Relaxed structures from a DFT study of gaseous SbCl2; name: antimony dichloride

They can include metastable forms and fragments. An ion may have rearranged or come apart. Learned potentials proposed many of the starting structures.

The neutral form of SbCl2 (2 Cl and 1 Sb atoms, doublet), relaxed in ωB97X-D3(BJ):
3
pbc="F F F"
Sb 0.314 0.806 -0.538
Cl 1.474 -1.041 0.264
Cl -1.787 0.234 0.274

The cation of SbCl2 (2 Cl and 1 Sb atoms, charge +1, singlet), relaxed in ωB97X-D3(BJ):
3
pbc="F F F"
Sb 0.241 0.789 -0.497
Cl 1.502 -0.922 0.199
Cl -1.744 0.133 0.298

The anion of SbCl2 (2 Cl and 1 Sb atoms, charge -1, singlet), relaxed in ωB97X-D3(BJ):
3
pbc="F F F"
Sb 0.342 0.862 -0.556
Cl 1.522 -1.093 0.294
Cl -1.865 0.231 0.262
